Relaxed structures: amorphous Al37Hf35Zr28 oxide

A learned potential made each cell by melting and quenching, and DFT then relaxed it at 0 K.

A cell of the glass, with its volume free (Al14Hf13O67Zr10), relaxed in r2SCAN+rVV10:
104
Lattice="10.8357 0 0 0 10.8357 0 0 0 10.8357" pbc="T T T"
O 2.089 1.454 0.129
O 4.187 3.28 0.317
Zr 1.217 10.401 0.254
O 10.129 9.499 0.357
Al 0.73 5.184 0.487
Hf 4.382 5.376 0.64
O 5.258 0.814 0.939
O 5.595 9.144 0.909
Zr 8.753 2.712 0.951
O 8.951 4.845 1.075
O 6.482 6.111 1.135
O 8.465 0.691 1.525
O 6.815 3.393 1.473
Zr 3.599 8.44 1.496
O 1.175 3.755 1.59
Al 1.625 2.085 1.711
Hf 10.589 7.865 1.688
O 1.506 8.876 1.722
O 0.561 0.695 2.03
Hf 5.063 2.54 2.032
O 0.778 6.179 2.191
Al 5.713 10.422 2.196
O 3.599 6.585 2.25
Zr 7.719 5.519 2.564
O 8.858 7.238 2.572
O 3.024 1.927 2.793
O 9.557 2.701 2.845
O 4.358 4.38 2.78
O 4.138 9.856 2.911
Zr 2.159 5.015 3.128
Zr 9.674 0.489 3.163
O 7.133 9.946 3.226
O 5.517 1.093 3.427
O 6.501 6.963 3.728
O 10.082 9.279 3.708
O 7.003 4.439 4.062
Hf 7.962 8.25 4.207
Zr 3.253 0.446 4.265
Al 10.493 3.109 4.299
O 1.095 4.016 4.398
Hf 5.059 5.713 4.446
O 1.953 9.935 4.477
O 0.06 1.421 4.681
O 3.026 5.847 4.764
Hf 6.555 0.184 4.956
O 8.508 0.702 4.995
Al 0.524 9.179 5.024
O 8.921 7.163 5.485
O 9.377 3.479 5.574
O 6.87 9.162 5.715
O 4.598 10.725 5.719
O 6.239 1.961 5.855
Hf 7.377 3.607 5.886
O 0.771 7.616 5.869
O 5.408 4.505 5.955
O 4.832 7.045 6.049
O 3.007 2.068 6.163
O 10.772 10.181 6.348
Hf 9.828 1.208 6.508
Zr 2.685 6.763 6.643
Al 10.109 7.096 6.702
Al 1.926 3.216 7.037
O 1.557 4.968 7.114
Zr 5.282 8.905 7.099
Hf 4.719 1.583 7.217
O 3.203 8.719 7.216
O 0.296 2.541 7.373
O 7.66 4.813 7.412
O 8.414 2.339 7.573
O 5.959 0.028 7.812
Zr 5.705 5.508 7.759
O 9.949 5.854 7.925
Al 10.723 9.717 8.028
O 3.76 5.66 8.106
O 6.332 7.43 8.147
O 9.898 8.218 8.132
O 5.702 3.09 8.178
Hf 9.841 3.917 8.269
O 9.557 0.124 8.395
O 2.625 3.356 8.693
O 1.876 7.113 8.691
Al 7.224 2.616 8.853
Al 2.133 5.221 8.929
Al 2.766 8.693 9.004
O 1.279 9.848 9.037
O 4.074 1.093 9.129
O 4.749 9.034 9.121
Al 9.754 6.954 9.353
O 0.295 4.457 9.709
O 8.25 3.773 9.764
O 5.904 5.31 9.849
O 7.178 1.308 9.998
Al 3.224 2.37 9.979
O 8.152 6.767 10.039
O 7.308 9.517 9.967
Hf 5.551 10.737 9.951
Hf 6.253 7.743 10.188
Hf 8.805 0.019 10.292
O 9.923 1.732 10.496
Al 7.553 5.203 10.631
O 2.466 5.345 10.747
O 4.329 7.224 10.734
O 2.987 9.511 10.681
O 10.743 6.814 10.801

A cell of the glass, with its volume free (Al14Hf12O65Zr10), relaxed in r2SCAN+rVV10:
101
Lattice="10.6081 0 0 0 10.6081 0 0 0 10.6081" pbc="T T T"
O 5.376 7.73 0.177
O 0.001 9.684 0.284
O 5.702 4.426 0.686
O 3.321 5.661 0.729
Al 8.993 2.809 0.844
O 7.106 9.935 0.879
O 5.192 1.636 0.998
O 8.009 6.4 1.012
Al 3.532 2.25 1.173
O 1.996 3.331 1.225
O 10.24 1.67 1.306
Hf 3.608 7.576 1.442
Zr 9.079 10.51 1.407
O 9.691 4.241 1.494
O 2.496 0.801 1.594
O 7.732 1.828 1.649
Hf 6.908 8.033 1.606
O 10.369 6.625 1.934
Zr 6.182 3.209 2.11
Al 2.87 4.738 2.269
O 8.747 8.719 2.314
Al 8.834 5.535 2.397
O 1.991 8.55 2.508
O 5.065 8.569 2.573
Hf 0.645 2.657 2.708
O 4.082 3.262 2.702
O 7.395 4.58 2.947
O 0.104 10.247 3.043
O 3.45 6.243 3.135
Hf 10.553 8.151 3.201
O 1.406 4.475 3.345
O 7.045 7.157 3.594
Zr 2.112 10.281 3.683
O 4.207 0.397 3.891
O 9.738 2.753 3.984
O 1.727 1.692 4.124
O 9.306 5.689 4.121
Al 4.907 9.374 4.133
O 6.571 2.31 4.151
Al 0.362 5.333 4.491
O 1.079 6.933 4.521
Al 2.824 7.104 4.529
Hf 4.685 2.149 4.736
O 3.362 8.771 4.706
Zr 7.2 5.346 4.82
Al 7.654 8.181 4.886
O 9.365 8.534 4.873
O 8.209 0.223 5.078
O 5.4 4.51 5.122
Hf 8.359 2.171 5.24
O 6.255 9.25 5.245
O 1.013 9.752 5.515
O 3.229 3.27 5.624
Al 9.77 10.078 5.696
O 0.446 4.269 5.881
Hf 1.363 2.44 6.033
O 3.402 6.324 6.03
O 7.908 3.99 6.178
Al 4.063 4.723 6.197
O 7.603 6.901 6.165
O 10.293 1.228 6.255
O 5.211 1.311 6.49
O 2.542 0.966 6.851
Zr 6.844 10.382 7.006
Al 1.903 9.948 7.056
O 8.843 9.812 7.324
O 7.811 1.619 7.374
O 1.157 6.488 7.501
Al 2.78 7.026 7.575
O 3.092 8.777 7.578
O 4.199 4.188 7.836
Hf 0.247 4.801 7.853
O 6.152 8.424 7.867
O 1.758 3.251 7.953
Hf 3.977 2.058 8.111
O 9.673 3.04 8.136
Hf 7.624 3.631 8.24
Zr 7.521 7.007 8.206
Zr 9.808 1.063 8.375
O 0.691 9.885 8.401
O 9.014 5.453 8.516
O 6.449 5.371 8.691
O 3.942 6.748 8.848
O 5.846 2.581 8.885
O 5.921 10.555 8.883
Zr 4.531 8.919 9.166
O 3.442 0.383 9.279
Al 10.39 8.692 9.409
O 8.824 7.897 9.477
O 0.894 1.582 9.692
Hf 4.621 4.988 9.712
Al 1.641 3.198 9.908
O 0.621 4.617 9.862
O 8.689 0.602 9.962
O 3.464 3.03 10.006
O 0.685 7.321 9.956
O 7.944 3.088 10.127
Zr 6.677 1.194 10.29
Hf 1.839 10.55 10.512
Zr 9.941 6.12 10.574
O 2.993 8.851 10.603

A cell of the glass, with its volume free (Al14Hf13O67Zr10), relaxed in r2SCAN+rVV10:
104
Lattice="10.5783 0 0 0 10.5783 0 0 0 10.5783" pbc="T T T"
O 3.711 1.62 0.191
Zr 6.662 4.978 0.296
Al 5.683 8.373 0.302
O 7.436 8.68 0.326
Al 0.617 0.385 0.493
O 2.192 9.783 0.469
O 10.159 2.008 0.71
O 4.906 4.064 0.749
Hf 10.316 5.692 0.738
Al 1.675 7.889 0.711
O 8.126 3.631 0.924
Al 3.23 5.184 1.086
O 1.695 6.116 1.139
O 9.65 10.089 1.101
O 2.454 3.54 1.474
Zr 8.216 1.605 1.789
Hf 4.466 2.446 1.882
O 4.882 8.406 1.888
O 1.511 0.96 2.029
O 9.141 6.759 2.112
O 6.748 5.686 2.218
Zr 8.56 8.73 2.224
O 4.375 0.452 2.376
Hf 0.641 2.802 2.427
O 10.17 4.517 2.426
O 1.363 8.415 2.377
O 6.377 2.286 2.499
O 3.969 5.952 2.491
O 7.417 10.479 2.551
Hf 2.623 10.022 2.683
Al 5.542 6.894 2.855
Al 8.341 5.427 3.111
O 9.67 1.584 3.219
O 6.843 8.122 3.281
Hf 5.701 9.836 3.422
O 4.526 3.549 3.624
O 8.043 3.805 3.921
Al 0.706 8.239 4.017
O 9.615 9.033 3.993
Al 3.93 5.163 4.071
O 1.209 2.454 4.303
O 3.932 9.377 4.295
O 1.343 10.03 4.419
Zr 6.309 2.813 4.545
O 5.211 6.274 4.598
O 5.888 0.793 4.772
O 8.063 6.112 4.763
O 2.248 7.612 4.751
O 10.449 6.842 4.86
Hf 10.258 0.797 4.954
O 2.667 4.841 5.206
O 3.089 0.85 5.774
O 8.707 2.151 5.772
Zr 2.312 2.754 5.947
Hf 8.831 4.291 5.851
Hf 9.042 8.119 5.902
O 4.524 2.809 5.974
Hf 1.427 6.27 5.993
O 6.995 8.353 5.973
Hf 2.705 9.333 5.966
O 0.279 4.469 6.133
O 9.011 10.242 6.107
Al 4.817 0.978 6.239
O 6.757 4.172 6.207
Hf 6.376 6.287 6.251
O 0.563 8.564 6.523
O 0.722 1.42 6.618
Al 8.089 0.92 7.036
O 6.43 1.649 7.048
O 4.638 9.921 6.984
O 8.322 6.156 7.056
O 2.735 7.404 7.257
Al 6.128 9.087 7.379
O 4.838 5.21 7.473
Hf 5.504 3.316 7.776
O 1.945 3.612 7.851
O 9.232 3.861 7.923
O 5.718 7.471 7.862
Al 0.349 4.376 8.032
O 0.313 6.2 8.039
O 2.096 10.047 7.994
O 7.293 10.137 8.111
Al 0.543 0.691 8.2
O 9.194 8.243 8.225
O 9.309 1.213 8.402
O 3.988 2.018 8.425
Zr 0.927 8.249 8.544
Al 9.102 6.522 8.556
Zr 4.037 6.647 8.746
O 6.858 3.656 9.226
O 0.056 9.994 9.405
Hf 3.462 0.1 9.456
O 1.432 1.397 9.597
Zr 8.866 2.907 9.69
O 4.922 9.44 9.744
Zr 8.562 9.916 9.676
Zr 2.575 3.094 9.766
O 3.218 5.057 9.821
O 2.589 7.715 9.751
O 0.306 4.136 9.895
O 8.587 5.781 10.034
O 7.79 1.141 10.437
O 5.448 6.668 10.384
O 0.084 7.581 10.45
